Relaxed crystal structures

Cs4TlSbCl12 (P4/mmm), relaxed in r2SCAN+rVV10:
{"group": "P4/mmm", "cell": {"a": 7.328, "c": 10.208}, "sites": [["Cs", "4i", 0, 0.5, 0.2305], ["Tl", "1a", 0, 0, 0], ["Sb", "1d", 0.5, 0.5, 0.5], ["Cl", "2g", 0, 0, 0.2576], ["Cl", "2h", 0.5, 0.5, 0.2658], ["Cl", "4j", 0.2504, 0.2504, 0], ["Cl", "4k", 0.2685, 0.2685, 0.5]]}

CsCl (P-6m2), relaxed in r2SCAN+rVV10:
{"group": "P-6m2", "cell": {"a": 4.813, "c": 20.61}, "sites": [["Cs", "1a", 0, 0, 0], ["Cl", "2h", "1/3", "2/3", 0.1006], ["Cs", "2i", "2/3", "1/3", 0.2001], ["Cl", "2g", 0, 0, 0.2994], ["Cs", "2h", "1/3", "2/3", 0.3989], ["Cl", "1f", "2/3", "1/3", 0.5]]}

CsCl (Amm2), relaxed in r2SCAN+rVV10:
{"group": "Amm2", "cell": {"a": 5.519, "b": 4.254, "c": 37.934}, "sites": [["Cs", "2a", 0, 0, 0], ["Cs", "2b", 0.5, 0, 0.5902], ["Cs", "2a", 0, 0, 0.6666], ["Cs", "2b", 0.5, 0, 0.2567], ["Cs", "2a", 0, 0, 0.3332], ["Cs", "2b", 0.5, 0, 0.4098], ["Cl", "2b", 0.5, 0, 0.5], ["Cl", "2a", 0, 0, 0.0902], ["Cl", "2b", 0.5, 0, 0.1668], ["Cl", "2a", 0, 0, 0.7565], ["Cl", "2b", 0.5, 0, 0.8332], ["Cl", "2a", 0, 0, 0.9098]]}

CsCl (P-6m2), relaxed in r2SCAN+rVV10:
{"group": "P-6m2", "cell": {"a": 4.845, "c": 36.691}, "sites": [["Cs", "1a", 0, 0, 0], ["Cl", "2h", "1/3", "2/3", 0.0562], ["Cs", "2i", "2/3", "1/3", 0.1116], ["Cl", "2g", 0, 0, 0.1669], ["Cs", "2h", "1/3", "2/3", 0.2222], ["Cl", "2i", "2/3", "1/3", 0.2775], ["Cs", "2g", 0, 0, 0.3328], ["Cl", "2h", "1/3", "2/3", 0.3881], ["Cs", "2i", "2/3", "1/3", 0.4436], ["Cl", "1b", 0, 0, 0.5]]}
